Relaxed structures from a DFT study of these cases:
- Al on In's site with added H near the interface of amorphous HfO2 on amorphous In3GaZn2O8
- Al on In's site near the interface of amorphous HfO2 on amorphous In3GaZn2O8

They can include metastable forms and reference structures, such as a clean host or a free molecule. Learned potentials proposed many of the starting structures, and made any amorphous part.

A periodic cell (AlGa10HHf40In29O160Zn20, charge +1), relaxed in r2SCAN:
261
Lattice="11 0 0 0 11 0 0 0 26.6804" pbc="T T T"
O 4.349 5.747 0.332
In 1.721 9.257 0.257
O 5.056 0.018 0.511
Ga 0.843 4.089 0.743
O 3.472 8.269 0.726
In 9.626 1.843 0.949
O 10.511 5.4 0.911
Zn 5.052 1.884 1.08
O 0.399 7.797 1.127
O 7.008 5.308 1.426
Zn 6.905 7.396 1.421
O 7.408 9.658 1.475
O 8.852 7.347 1.598
In 9.61 9.399 1.781
O 0.587 2.622 1.919
O 0.697 10.229 1.893
In 1.887 0.966 1.973
O 1.946 5.061 1.98
In 4.863 9.515 1.956
In 3.658 6.517 2.113
Zn 7.21 0.431 2.246
In 8.885 5.258 2.335
O 3.57 2.173 2.432
Zn 5.916 4.125 2.437
Ga 0.732 6.46 2.401
O 9.226 0.413 2.469
O 6.425 2.284 2.493
O 9.149 3.199 2.777
O 5.388 7.619 2.762
O 3.128 10.423 2.931
Zn 3.027 3.817 3.302
O 2.109 7.349 3.299
O 4.607 5.029 3.467
O 5.783 10.723 3.535
O 10.511 5.914 3.661
In 1.529 9.261 3.683
Zn 4.237 0.865 3.837
O 10.261 9.099 3.879
Zn 7.735 2.438 3.952
In 0.007 3.396 3.989
O 7.895 5.621 4.242
O 0.693 1.282 4.263
In 9.942 0.138 4.496
In 9.236 7.382 4.633
In 5.779 6.576 4.654
O 1.861 3.985 4.803
O 8.004 0.702 4.934
O 7.286 8.095 4.897
In 6.643 9.953 5.304
O 3.508 1.341 5.51
O 7.068 3.106 5.677
O 9.826 3.681 5.663
O 3.835 6.92 5.654
O 1.858 9.368 5.746
Ga 8.115 4.653 5.855
In 1.545 1.083 6.212
In 2.606 5.293 6.235
O 4.759 9.716 6.344
O 6.319 5.511 6.367
O 10.637 0.027 6.512
O 9.955 7.873 6.517
Ga 3.356 8.486 6.484
Ga 4.289 0.423 6.92
In 7.649 1.443 6.943
Zn 5.517 3.609 6.86
Zn 0.311 9.165 6.955
O 7.473 10.374 7.192
O 5.583 1.603 7.438
O 3.842 4.256 7.505
O 8.81 5.287 7.481
O 1.11 5.464 7.637
In 10.603 3.958 7.687
O 2.76 0.275 7.922
O 0.867 2.213 7.911
Ga 9.166 7.036 7.908
O 9.09 2.324 8.094
Zn 6.405 6.096 8.156
O 2.828 8.044 8.203
In 10.332 0.576 8.568
O 7.577 7.591 8.724
O 6.337 4.123 8.847
O 0.501 9.743 8.84
Zn 1.496 6.76 9.049
In 7.048 9.718 9.081
Zn 2.209 1.842 9.257
O 10.399 6.998 9.268
Zn 5.442 1.348 9.454
In 4.331 4.483 9.516
In 2.646 9.695 9.496
O 5 10.418 9.581
O 7.307 1.223 9.739
O 9.069 10.051 9.746
In 8.042 3.36 9.759
O 10.08 4.215 9.819
O 5.325 6.556 9.797
O 3.975 2.462 9.905
Ga 10.497 8.792 10.248
O 10.465 1.212 10.53
O 2.965 5.816 10.538
O 2.287 0.352 10.736
O 1.238 7.985 10.691
Ga 9.838 5.895 10.767
In 7.117 7.112 10.945
Al 4.126 7.124 10.974
O 1.735 3.011 11.229
O 8.022 5.274 11.159
O 6.702 9.114 11.162
In 8.556 0.577 11.281
O 9.202 7.657 11.338
O 3.7 8.795 11.281
Ga 5.134 10.058 11.509
In 10.642 3.029 11.62
O 8.507 2.711 11.789
Zn 0.727 0.332 11.878
In 3.435 1.757 11.89
O 10.802 9.66 12.108
O 5.372 0.879 12.195
O 4.37 3.922 12.172
In 2.036 4.817 12.165
O 10.902 5.244 12.174
H 5.186 3.405 12.339
O 5.211 6.815 12.432
In 1.328 8.238 12.758
Zn 8.106 4.256 12.914
In 9.12 8.783 13.12
O 8.059 10.696 13.069
O 10.782 1.493 13.158
Ga 5.006 5.273 13.37
O 2.363 6.458 13.424
O 2.537 0.922 13.575
O 5.107 9.832 13.554
O 6.415 4.202 13.783
O 10.669 7.503 13.914
Zn 5.834 8.089 13.948
O 1.215 3.873 13.962
O 7.657 7.618 13.971
Hf 6.303 0.396 14.207
O 9.248 4.612 14.415
Hf 0.04 5.605 14.421
Zn 3.34 10.33 14.383
O 2.212 8.744 14.65
Zn 9.703 0.71 14.68
Hf 1.131 1.986 14.725
O 4.299 5.308 15.046
O 5.212 1.949 15.055
O 7.998 0.438 15.423
Hf 3.083 6.998 15.421
O 0.409 10.928 15.383
Zn 8.281 6.723 15.534
O 4.878 7.97 15.633
O 10.386 2.405 15.684
Hf 5.832 3.89 15.784
O 1.494 5.838 15.946
O 5.711 10.705 16.075
O 2.445 2.39 16.22
O 9.999 5.979 16.269
O 3.032 10.745 16.298
O 7.487 2.823 16.378
Hf 9.255 3.897 16.437
O 6.956 5.458 16.366
Hf 1.294 9.748 16.695
Hf 4.297 1.217 16.822
O 7.631 7.959 17.011
Hf 5.788 8.931 17.182
Hf 7.793 0.956 17.349
O 4.654 3.409 17.324
O 2.466 7.863 17.294
O 10.768 8.303 17.388
O 0.103 4.108 17.61
Hf 0.614 6.435 17.711
O 9.472 10.703 17.67
Hf 1.988 3.332 17.913
O 8.609 4.661 18.221
O 5.918 1.273 18.268
O 9.218 2.091 18.281
Hf 7.064 6.028 18.34
Hf 9.008 8.826 18.335
O 5.277 7.385 18.397
O 4.475 9.902 18.505
O 7.195 10.043 18.479
O 1.256 10.68 18.483
O 3.342 1.888 18.657
O 2.167 5.177 18.746
O 0.877 2.143 19.134
Hf 10.461 0.571 19.257
O 5.961 4.817 19.324
Hf 5.221 3 19.431
Hf 3.585 8.156 19.372
Hf 10.03 3.688 19.455
O 10.656 5.873 19.522
O 8.322 7.203 19.482
O 1.465 7.715 19.733
O 9.988 9.492 20.002
Hf 5.879 10.7 20.021
Hf 2.483 0.682 20.085
O 6.816 2.431 20.477
O 4.504 1.043 20.707
O 9.806 1.952 20.729
O 8.691 4.518 20.739
Hf 1.514 5.781 20.664
O 3.611 6.59 20.662
O 2.701 9.711 20.722
O 5.067 9.04 20.894
O 0.623 0.188 21.015
O 4.284 3.694 21.133
O 0.471 3.999 21.052
Hf 9.276 6.362 21.153
Hf 0.687 9.078 21.195
O 7.323 10.654 21.356
O 2.29 1.932 21.709
O 0.09 6.988 21.889
Hf 7.47 3.47 21.982
Hf 0.308 2.148 22.094
O 8.008 7.63 22.087
Hf 4.396 5.497 22.217
O 6.409 5.201 22.382
O 2.255 5.641 22.549
Hf 4.14 2.152 22.647
Hf 3.897 9.134 22.587
Hf 8.196 9.543 22.661
O 1.954 8.568 22.818
O 10.211 9.407 22.796
O 4.192 0.033 23.104
O 8.861 5.395 23.091
O 6.179 2.355 23.244
O 8.883 2.627 23.277
O 4.8 7.373 23.271
O 4.032 4.055 23.622
O 0.6 0.677 23.727
O 0.43 3.256 23.819
Hf 7.253 6.598 23.803
Hf 1.346 6.875 23.837
O 8.608 10.935 24.249
O 7.268 8.66 24.264
O 3.207 1.836 24.548
Hf 9.72 4.212 24.541
Hf 7.515 1.716 24.685
Hf 10.499 10.256 24.691
O 6.127 0.195 24.92
O 10.926 5.914 24.911
O 3.735 9.202 24.855
O 5.75 5.794 24.994
O 2.799 6.309 25.061
O 0.579 8.509 25.239
Hf 4.121 0.123 25.255
Hf 1.172 1.899 25.272
O 8.049 3.515 25.502
O 8.392 6.279 25.502
Hf 3.866 4.32 25.596
Hf 4.483 7.387 25.594
Hf 7.276 9.896 26.074
O 10.838 0.574 26.202
O 10.603 3.133 26.203
O 9.283 9.156 26.217
O 5.299 3.147 26.343
O 2.178 3.508 26.286
Zn 6.764 4.701 26.301
Hf 10.025 7.116 26.357
O 2.381 0.32 26.506
O 7.924 0.966 26.645
O 6.039 8.294 26.557

A periodic cell (AlGa10HHf40In29O160Zn20, charge +3), relaxed in HSE06:
261
Lattice="11 0 0 0 11 0 0 0 26.6804" pbc="T T T"
In 1.699 9.233 0.248
O 4.324 5.779 0.336
O 5.008 0.041 0.533
Ga 0.822 4.072 0.747
O 3.458 8.289 0.733
In 9.64 1.822 0.944
O 10.509 5.401 0.935
Zn 5.026 1.9 1.072
O 0.392 7.797 1.131
O 7.012 5.332 1.423
Zn 6.896 7.414 1.403
O 7.412 9.656 1.454
O 8.851 7.363 1.585
In 9.586 9.41 1.783
In 1.897 0.944 1.881
O 0.581 2.589 1.918
In 4.833 9.529 1.949
O 0.674 10.23 1.889
O 1.925 5.059 1.979
In 3.642 6.538 2.109
Zn 7.19 0.458 2.15
In 8.874 5.288 2.339
O 3.531 2.164 2.403
Zn 5.881 4.144 2.374
Ga 0.712 6.454 2.393
O 9.208 0.421 2.48
O 6.4 2.302 2.494
O 9.143 3.232 2.782
O 5.373 7.643 2.763
O 3.09 10.421 2.943
Zn 2.997 3.82 3.244
O 2.092 7.348 3.296
O 4.585 5.042 3.444
O 5.771 10.742 3.507
In 1.489 9.253 3.646
O 10.488 5.964 3.673
Zn 4.215 0.882 3.793
Zn 7.712 2.44 3.934
O 10.244 9.128 3.91
In 10.961 3.408 3.971
O 7.892 5.672 4.244
O 0.593 1.344 4.341
In 9.92 0.148 4.511
In 5.808 6.578 4.6
In 9.245 7.409 4.679
O 1.839 3.942 4.776
O 7.29 8.114 4.932
O 8.008 0.72 4.962
In 6.648 9.981 5.243
O 3.469 1.399 5.457
O 9.786 3.735 5.649
O 3.855 6.91 5.63
O 7.038 3.132 5.667
O 1.81 9.266 5.734
Ga 8.081 4.674 5.827
In 2.595 5.281 6.128
In 1.52 1.252 6.206
O 6.286 5.517 6.332
Ga 3.385 8.525 6.284
O 4.733 9.778 6.274
O 10.677 0.043 6.584
O 9.928 7.928 6.592
Ga 4.27 0.493 6.84
In 7.583 1.488 6.93
Zn 5.445 3.683 6.86
Zn 0.307 9.21 6.993
O 7.356 10.43 7.174
O 5.522 1.694 7.402
O 0.986 5.501 7.403
O 3.789 4.409 7.549
O 8.769 5.348 7.479
In 10.512 3.98 7.644
O 2.728 0.351 7.827
O 0.824 2.293 7.928
Ga 9.201 7.051 7.974
O 9.037 2.366 8.071
Zn 6.472 6.069 8.122
O 2.991 8.06 8.171
In 10.297 0.665 8.539
H 3.783 7.621 8.54
O 7.555 7.561 8.756
O 6.288 4.245 8.898
Zn 1.419 6.55 8.898
O 0.617 9.613 8.983
In 6.979 9.683 9.017
Zn 5.385 1.448 9.403
Zn 2.109 2.068 9.363
O 10.529 7.086 9.373
In 2.767 9.973 9.398
O 5.015 10.512 9.491
In 4.277 4.615 9.582
O 9 10.128 9.609
O 7.25 1.368 9.723
In 7.982 3.427 9.756
O 9.974 4.309 9.806
O 5.019 6.658 9.846
O 3.948 2.59 9.895
Ga 10.296 8.896 10.195
O 2.612 6.013 10.362
O 10.367 1.21 10.509
O 2.347 0.525 10.725
Ga 9.709 5.939 10.819
In 6.836 7.067 10.95
O 3.628 8.96 11.04
O 1.55 3.035 11.122
O 6.623 9.105 11.09
In 8.434 0.65 11.233
O 7.909 5.337 11.203
Al 3.752 7.226 11.194
O 9.058 7.719 11.22
Ga 5.093 10.107 11.466
In 10.544 3.035 11.633
Zn 0.733 0.39 11.74
O 8.478 2.752 11.784
In 3.555 1.943 11.93
O 10.861 9.59 11.899
In 1.92 4.842 12.023
O 3.913 4.123 12.086
O 5.385 0.864 12.165
O 10.814 5.31 12.175
O 5.015 6.782 12.461
O 2.312 7.502 12.523
Zn 8.008 4.257 12.947
In 8.863 8.738 13.005
O 8.033 10.663 12.969
O 10.846 1.433 13.151
Ga 4.85 5.108 13.288
O 2.232 6.433 13.499
In 0.914 8.887 13.536
O 5.084 9.817 13.522
O 2.599 0.991 13.568
O 6.318 4.17 13.752
O 1.181 3.965 13.9
O 7.521 7.512 13.906
O 10.408 7.552 13.936
Zn 5.696 8.018 13.941
Hf 6.304 0.376 14.208
O 9.291 4.46 14.384
Hf 10.953 5.653 14.39
Zn 3.418 10.4 14.459
Hf 1.208 2.149 14.612
Zn 9.826 0.566 14.76
O 2.397 8.694 14.919
O 5.215 1.907 15.042
O 4.263 5.257 15.038
O 0.311 10.277 15.113
O 8.021 0.37 15.371
Zn 8.191 6.719 15.529
Hf 3.154 6.927 15.593
O 10.511 2.227 15.699
O 4.924 7.915 15.695
Hf 5.837 3.872 15.757
O 1.422 5.888 15.893
O 5.684 10.67 16.054
O 2.448 2.456 16.183
O 9.931 5.911 16.225
O 7.513 2.77 16.308
O 2.935 10.839 16.315
Hf 9.294 3.784 16.421
O 6.908 5.44 16.371
Hf 4.312 1.224 16.834
Hf 1.362 9.597 16.792
O 7.653 7.939 17.013
Hf 5.814 8.912 17.22
Hf 7.804 0.907 17.314
O 4.689 3.352 17.309
O 2.51 7.838 17.393
O 10.786 8.214 17.435
O 0.096 4.07 17.58
O 9.496 10.666 17.636
Hf 0.526 6.309 17.703
Hf 1.982 3.284 17.919
O 9.224 2.058 18.229
O 8.62 4.609 18.162
O 5.941 1.242 18.26
Hf 7.076 5.986 18.346
Hf 9.022 8.796 18.346
O 5.311 7.368 18.425
O 4.487 9.877 18.509
O 7.215 10.03 18.471
O 1.254 10.633 18.498
O 3.344 1.869 18.652
O 2.125 5.152 18.698
O 0.872 2.1 19.117
Hf 10.461 0.537 19.253
O 5.972 4.775 19.309
Hf 5.236 2.966 19.447
Hf 3.62 8.13 19.442
Hf 10.007 3.652 19.459
O 10.643 5.83 19.527
O 8.338 7.171 19.477
O 1.493 7.7 19.806
O 9.992 9.488 19.996
Hf 5.876 10.684 20.026
Hf 2.482 0.665 20.096
O 6.816 2.398 20.492
O 3.619 6.506 20.64
O 4.501 1.02 20.701
O 9.803 1.927 20.701
O 8.661 4.495 20.71
Hf 1.514 5.765 20.665
O 2.703 9.709 20.75
O 5.052 9.017 20.904
O 0.621 0.176 21.008
O 0.46 3.969 21.029
O 4.309 3.666 21.15
Hf 9.27 6.329 21.166
Hf 0.69 9.062 21.211
O 7.319 10.613 21.348
O 2.287 1.917 21.709
O 0.083 6.955 21.891
Hf 7.456 3.461 21.994
Hf 0.301 2.13 22.083
O 8.015 7.605 22.091
Hf 4.386 5.476 22.241
O 6.401 5.194 22.393
O 2.247 5.626 22.545
Hf 3.884 9.135 22.613
Hf 4.137 2.14 22.659
Hf 8.195 9.518 22.66
O 1.946 8.551 22.828
O 10.206 9.389 22.799
O 4.204 0.031 23.117
O 8.846 5.358 23.072
O 6.178 2.341 23.256
O 8.87 2.612 23.272
O 4.776 7.365 23.266
O 4.023 4.035 23.638
O 0.586 0.67 23.716
O 0.409 3.24 23.81
Hf 7.249 6.58 23.802
Hf 1.334 6.856 23.834
O 7.267 8.638 24.258
O 8.599 10.907 24.254
Hf 9.706 4.206 24.545
O 3.195 1.816 24.56
Hf 7.519 1.7 24.681
Hf 10.5 10.246 24.686
O 3.726 9.198 24.848
O 10.921 5.901 24.918
O 6.125 0.19 24.951
O 5.74 5.807 25
O 2.797 6.3 25.053
Hf 1.158 1.904 25.249
O 0.573 8.496 25.24
Hf 4.116 0.114 25.261
O 8.032 3.501 25.487
O 8.404 6.252 25.486
Hf 3.836 4.345 25.605
Hf 4.475 7.391 25.592
Hf 7.294 9.876 26.053
O 10.831 0.58 26.185
O 10.588 3.134 26.207
O 9.294 9.148 26.215
O 2.159 3.499 26.288
Zn 6.767 4.703 26.295
O 5.269 3.212 26.399
Hf 10.021 7.111 26.362
O 2.358 0.281 26.494
O 6.024 8.313 26.547
O 7.929 0.962 26.654

A periodic cell (AlGa10HHf40In29O160Zn20, charge +3), relaxed in HSE06:
261
Lattice="11 0 0 0 11 0 0 0 26.6804" pbc="T T T"
O 4.326 5.771 0.332
In 1.698 9.232 0.253
O 5.016 0.038 0.529
Ga 0.822 4.07 0.742
O 3.459 8.284 0.727
In 9.644 1.815 0.939
O 10.507 5.397 0.927
Zn 5.02 1.902 1.067
O 0.39 7.793 1.126
O 7.008 5.322 1.42
Zn 6.893 7.404 1.398
O 7.415 9.648 1.449
O 8.848 7.357 1.571
In 9.589 9.405 1.781
In 1.894 0.942 1.881
O 0.579 2.586 1.909
In 4.833 9.525 1.945
O 0.677 10.223 1.898
O 1.923 5.059 1.972
Zn 7.184 0.448 2.135
In 3.641 6.534 2.103
In 8.875 5.288 2.331
O 3.529 2.166 2.399
Zn 5.887 4.146 2.398
Ga 0.71 6.455 2.392
O 9.204 0.421 2.475
O 6.398 2.299 2.479
O 9.145 3.233 2.786
O 5.373 7.64 2.76
O 3.096 10.424 2.926
Zn 2.991 3.82 3.241
O 2.093 7.344 3.291
O 4.579 5.043 3.454
O 5.771 10.736 3.507
O 10.485 5.965 3.671
In 1.51 9.252 3.66
Zn 4.212 0.877 3.789
Zn 7.718 2.4 3.907
O 10.235 9.119 3.9
In 10.959 3.408 3.97
O 7.89 5.687 4.227
O 0.592 1.348 4.332
In 9.923 0.138 4.506
In 5.772 6.598 4.618
In 9.235 7.414 4.682
O 1.828 3.955 4.767
O 8.007 0.701 4.957
O 7.271 8.102 4.981
In 6.622 9.975 5.257
O 3.476 1.42 5.452
O 7.048 3.113 5.629
O 3.83 6.937 5.65
O 9.799 3.756 5.664
O 1.825 9.323 5.727
Ga 8.096 4.654 5.773
In 2.56 5.316 6.11
In 1.517 1.25 6.199
O 6.269 5.455 6.293
O 4.72 9.78 6.308
Ga 3.347 8.518 6.422
O 10.658 0.063 6.571
O 9.957 7.945 6.582
Zn 5.391 3.653 6.734
Ga 4.265 0.501 6.836
In 7.592 1.489 6.917
Zn 0.335 9.24 6.989
O 7.355 10.435 7.178
O 5.527 1.714 7.389
O 0.991 5.512 7.439
O 3.77 4.371 7.487
O 8.74 5.392 7.456
In 10.517 3.994 7.667
O 2.73 0.4 7.84
O 0.804 2.294 7.921
Zn 6.716 5.958 8.043
Ga 9.264 7.079 7.982
O 9.014 2.388 8.082
O 2.885 8.118 8.209
In 10.292 0.671 8.54
Zn 1.546 6.734 8.792
O 7.58 7.548 8.773
O 6.252 4.339 9.019
O 0.541 9.713 8.98
In 6.965 9.682 9.011
H 4.569 7.353 9.084
Zn 2.11 2.015 9.334
Zn 5.366 1.441 9.388
O 10.573 7.12 9.379
In 2.761 9.929 9.36
In 4.205 4.598 9.504
O 5.013 10.503 9.493
O 8.954 10.145 9.638
O 7.22 1.403 9.746
In 7.957 3.43 9.788
O 9.947 4.325 9.797
O 4.96 6.831 9.812
O 3.931 2.583 9.881
Ga 10.281 8.928 10.195
O 2.667 5.981 10.37
O 10.342 1.22 10.513
O 2.348 0.495 10.705
Ga 9.744 5.954 10.807
In 6.902 7.103 10.967
O 1.535 3.007 11.111
O 3.597 8.986 11.092
O 6.608 9.109 11.091
In 8.414 0.657 11.237
O 7.923 5.36 11.214
O 9.075 7.729 11.226
Al 3.675 7.258 11.267
Ga 5.075 10.11 11.468
In 10.536 3.031 11.641
Zn 0.731 0.395 11.718
O 8.472 2.762 11.804
In 3.54 1.921 11.917
O 10.852 9.599 11.909
In 1.922 4.811 12.007
O 3.9 4.077 12.109
O 5.376 0.857 12.172
O 10.826 5.308 12.169
O 5.018 6.746 12.403
O 2.266 7.484 12.531
Zn 8.013 4.281 12.953
In 8.879 8.749 13.018
O 8.025 10.66 12.973
O 10.845 1.423 13.151
Ga 4.846 5.083 13.276
O 2.218 6.41 13.498
In 0.908 8.912 13.548
O 5.091 9.802 13.526
O 2.592 0.97 13.565
O 6.324 4.171 13.752
O 1.177 3.952 13.895
O 7.525 7.491 13.871
O 10.414 7.556 13.944
Zn 5.702 8 13.925
Hf 6.301 0.37 14.207
O 9.302 4.465 14.383
Hf 10.968 5.652 14.386
Zn 3.425 10.39 14.459
Hf 1.209 2.136 14.609
Zn 9.821 0.572 14.759
O 2.4 8.684 14.914
O 5.218 1.906 15.042
O 4.269 5.261 15.027
O 0.312 10.284 15.124
O 8.019 0.365 15.373
Zn 8.195 6.715 15.516
Hf 3.16 6.924 15.598
O 10.512 2.226 15.697
O 4.934 7.908 15.681
Hf 5.841 3.87 15.755
O 1.431 5.88 15.896
O 5.678 10.665 16.05
O 2.45 2.45 16.179
O 9.94 5.912 16.221
O 7.517 2.77 16.305
O 2.937 10.834 16.312
Hf 9.299 3.785 16.417
O 6.915 5.439 16.364
Hf 4.312 1.222 16.83
Hf 1.368 9.595 16.797
O 7.66 7.941 16.997
Hf 5.818 8.909 17.213
Hf 7.807 0.908 17.314
O 4.688 3.353 17.305
O 2.522 7.838 17.393
O 10.792 8.211 17.433
O 0.098 4.067 17.578
O 9.499 10.666 17.635
Hf 0.525 6.303 17.701
Hf 1.984 3.281 17.916
O 9.226 2.057 18.229
O 8.625 4.609 18.157
O 5.943 1.24 18.255
Hf 7.08 5.984 18.34
Hf 9.025 8.794 18.34
O 5.317 7.364 18.417
O 4.492 9.872 18.505
O 7.216 10.026 18.464
O 1.257 10.63 18.499
O 3.346 1.866 18.649
O 2.126 5.148 18.695
O 0.874 2.097 19.114
Hf 10.462 0.536 19.254
O 5.976 4.772 19.302
Hf 5.239 2.964 19.444
Hf 3.626 8.126 19.44
Hf 10.009 3.65 19.457
O 10.645 5.829 19.524
O 8.341 7.171 19.47
O 1.498 7.698 19.803
O 9.996 9.485 19.991
Hf 5.878 10.679 20.021
Hf 2.484 0.664 20.096
O 6.82 2.398 20.488
O 3.624 6.5 20.634
O 4.504 1.016 20.698
O 9.805 1.926 20.7
O 8.661 4.494 20.703
Hf 1.517 5.763 20.662
O 2.707 9.707 20.747
O 5.054 9.013 20.901
O 0.623 0.174 21.007
O 0.462 3.967 21.026
O 4.311 3.663 21.145
Hf 9.271 6.327 21.162
Hf 0.693 9.059 21.208
O 7.324 10.608 21.34
O 2.289 1.916 21.706
O 0.085 6.953 21.886
Hf 7.46 3.459 21.991
Hf 0.304 2.128 22.083
O 8.017 7.602 22.087
Hf 4.388 5.474 22.237
O 6.402 5.19 22.389
O 2.249 5.626 22.541
Hf 3.887 9.133 22.612
Hf 4.14 2.137 22.656
Hf 8.197 9.515 22.656
O 1.948 8.55 22.824
O 10.207 9.385 22.795
O 4.205 0.029 23.113
O 8.847 5.353 23.064
O 6.18 2.338 23.25
O 8.872 2.609 23.269
O 4.778 7.361 23.261
O 4.022 4.031 23.632
O 0.586 0.668 23.713
O 0.411 3.239 23.808
Hf 7.25 6.575 23.798
Hf 1.336 6.855 23.832
O 8.601 10.904 24.248
O 7.269 8.633 24.253
Hf 9.705 4.204 24.543
O 3.195 1.812 24.555
Hf 7.519 1.696 24.678
Hf 10.502 10.242 24.683
O 3.732 9.195 24.843
O 6.127 0.184 24.944
O 10.923 5.898 24.912
O 5.741 5.802 24.995
O 2.798 6.296 25.049
Hf 1.159 1.9 25.247
O 0.577 8.494 25.237
Hf 4.119 0.111 25.259
O 8.031 3.498 25.483
O 8.407 6.244 25.477
Hf 3.835 4.339 25.6
Hf 4.476 7.386 25.588
Hf 7.295 9.87 26.048
O 10.835 0.572 26.184
O 10.587 3.128 26.201
O 9.296 9.145 26.208
O 2.159 3.496 26.284
Zn 6.759 4.691 26.294
O 5.268 3.197 26.377
Hf 10.02 7.108 26.356
O 2.36 0.278 26.493
O 6.025 8.307 26.542
O 7.931 0.957 26.65
